Relaxed structures from a DFT study of interstitial Rh in Al2O3 (R-3c)

They can include metastable forms, forms that only their symmetry keeps from distorting, and reference structures, such as a clean host or a free molecule. Many lattices were held, and may come from another functional. Learned potentials proposed many of the starting structures, and made any amorphous part.

A supercell with the defect (76 Al, 114 O and 1 Rh atoms, charge +3), relaxed in r2SCAN:
191
Lattice="4.7596 10.9917 -4.3321 7.1393 -9.6178 -4.3321 -11.8989 -1.374 -4.3321" pbc="T T T"
Al 0.012 -0.008 -11.067
Al 0.006 -2.752 -10.588
Al 2.362 1.376 -10.595
Al -2.309 1.397 -10.547
O 1.654 -2.858 -9.755
O -3.115 -2.833 -9.764
O -0.724 -1.263 -9.754
O 1.466 -0.006 -9.75
O 4.042 1.241 -9.757
O -3.129 2.841 -9.764
O -3.117 -5.375 -9.744
O -0.926 -4.118 -9.744
O 4.06 -1.251 -9.75
O 6.347 0.077 -9.734
O -0.697 1.264 -9.742
O 1.662 2.858 -9.735
O -0.927 4.11 -9.744
O -3.111 5.379 -9.744
O -3.204 0.065 -9.585
Al -4.764 -5.51 -8.891
Al 0.002 -5.488 -8.912
Al 7.167 -1.459 -8.92
Al -2.336 -1.409 -8.861
Al 2.356 -1.387 -8.91
Al -4.752 2.804 -8.862
Al 0.013 2.751 -8.891
Al 4.671 2.766 -8.921
Al -2.389 6.868 -8.912
Al 7.139 1.374 -8.669
Al -4.742 -8.235 -8.418
Al -2.381 -4.142 -8.415
Al 2.383 -4.113 -8.434
Al 4.673 -0.074 -8.424
Al 0.013 0.001 -8.413
Al 9.625 -0.038 -8.424
Al -2.363 4.131 -8.415
Al 2.362 4.133 -8.418
Al -4.77 8.242 -8.434
Al -4.76 0 -8.213
O 7.914 -0.062 -7.672
O 5.508 1.42 -7.671
O 7.995 2.763 -7.671
O -3.849 -9.618 -7.58
O -6.427 -8.361 -7.579
O -1.655 -8.361 -7.573
O -4.033 -6.762 -7.573
O 0.739 -6.785 -7.566
O -6.219 -5.502 -7.574
O -1.453 -5.507 -7.582
O 3.313 -5.473 -7.589
O -4.034 -4.24 -7.586
O 0.737 -4.245 -7.582
O 5.494 -4.224 -7.58
O -6.433 -2.652 -7.568
O -1.647 -2.653 -7.581
O 3.115 -2.626 -7.595
O 7.871 -2.62 -7.579
O 0.922 -1.383 -7.583
O 5.71 -1.353 -7.58
O 10.454 -1.39 -7.578
O -1.627 -0.123 -7.568
O 3.087 -0.115 -7.578
O 0.734 1.487 -7.574
O 10.214 1.5 -7.58
O -1.451 2.749 -7.585
O 3.314 2.737 -7.579
O -6.221 2.774 -7.568
O -4.02 4.023 -7.581
O 0.732 4.01 -7.573
O 5.492 3.974 -7.58
O -6.403 5.612 -7.584
O -1.645 5.618 -7.582
O 3.113 5.598 -7.58
O -3.833 6.883 -7.581
O 0.928 6.87 -7.573
O -6.423 8.133 -7.595
O -1.634 8.155 -7.567
O -4.056 9.728 -7.589
O -3.821 -1.39 -7.533
O -6.433 -0.118 -7.533
O -4.026 1.508 -7.533
Al 2.405 -6.821 -6.788
Al -2.435 9.615 -6.788
Al -7.139 -6.856 -6.727
Al -2.385 -6.872 -6.74
Al -4.771 -2.777 -6.742
Al 0.007 -2.759 -6.744
Al 4.746 -2.755 -6.735
Al 9.531 -2.756 -6.727
Al -7.159 1.398 -6.742
Al -2.35 1.379 -6.741
Al 2.367 1.367 -6.727
Al -4.754 5.507 -6.744
Al 0.004 5.493 -6.74
Al 4.76 5.511 -6.735
Rh 7.139 1.374 -6.419
Al -0.01 -5.494 -6.272
Al 4.77 -5.482 -6.263
Al 2.372 -1.377 -6.256
Al -2.377 6.86 -6.272
Al 2.386 6.853 -6.263
Al 7.139 6.878 -6.256
Al -4.761 -5.505 -6.249
Al -7.168 -1.378 -6.242
Al -2.363 -1.396 -6.241
Al 7.123 -1.448 -6.215
Al -9.527 2.753 -6.249
Al -4.75 2.774 -6.242
Al 0.008 2.752 -6.249
Al 4.703 2.798 -6.216
O 3.899 -9.656 -5.403
O 1.652 -8.283 -5.402
O 6.415 -8.135 -5.42
O -0.923 -6.864 -5.42
O 3.813 -6.869 -5.425
O -3.11 -5.614 -5.413
O 1.645 -5.639 -5.418
O 6.403 -5.617 -5.403
O -5.493 -4.019 -5.41
O -0.724 -4.018 -5.422
O 4.021 -4.015 -5.418
O -3.3 -2.767 -5.414
O 1.457 -2.752 -5.424
O 6.202 -2.778 -5.41
O -8.071 -2.748 -5.408
O -10.258 -1.487 -5.421
O -5.495 -1.504 -5.444
O -0.725 -1.493 -5.409
O 4.027 -1.49 -5.422
O -7.886 0.118 -5.414
O -3.091 0.115 -5.444
O 1.656 0.113 -5.412
O -10.447 1.377 -5.413
O -5.695 1.388 -5.444
O -0.914 1.375 -5.41
O 3.863 1.366 -5.432
O -7.874 2.643 -5.41
O -3.095 2.648 -5.414
O 1.663 2.639 -5.413
O -5.485 4.241 -5.409
O -0.724 4.236 -5.413
O 4.012 4.261 -5.41
O -3.299 5.504 -5.421
O 1.453 5.507 -5.404
O 6.214 5.501 -5.422
O -0.734 6.755 -5.42
O 4.031 6.769 -5.418
O 1.663 8.376 -5.425
O 6.406 8.357 -5.423
O 3.812 9.638 -5.418
O 6.417 -0.006 -5.253
O 6.305 2.689 -5.254
Al -4.76 0 -4.767
Al 4.818 -8.177 -4.588
Al -2.372 -4.133 -4.582
Al 2.38 -4.095 -4.578
Al -9.533 -0.002 -4.582
Al 0.005 -0.006 -4.579
Al -2.375 4.134 -4.582
Al 2.37 4.132 -4.559
Al 4.782 8.23 -4.578
Al 4.707 -0.02 -4.53
Al 2.358 -6.758 -4.092
Al -4.755 -2.777 -4.113
Al 0.006 -2.755 -4.102
Al 4.753 -2.76 -4.081
Al -7.167 1.384 -4.113
Al -2.358 1.393 -4.113
Al 2.362 1.384 -4.083
Al -0.002 5.476 -4.087
Al 4.751 5.507 -4.081
O 0.926 -4.133 -3.263
O -1.638 -2.881 -3.257
O 3.101 -2.855 -3.251
O -3.992 -1.269 -3.326
O -6.243 -0.031 -3.326
O -4.045 1.3 -3.326
O 0.716 1.263 -3.25
O 3.104 2.865 -3.253
O 3.116 -5.365 -3.246
O 0.714 -1.264 -3.25
O -1.487 0.004 -3.234
O 3.285 0.004 -3.249
O -1.654 2.865 -3.241
O 0.919 4.125 -3.241
O 3.104 5.388 -3.242
Al -2.351 -1.42 -2.456
Al 2.366 -1.375 -2.412
Al 0 2.753 -2.408
Al -4.76 0 -2.31
Al 0.006 0.007 -1.939
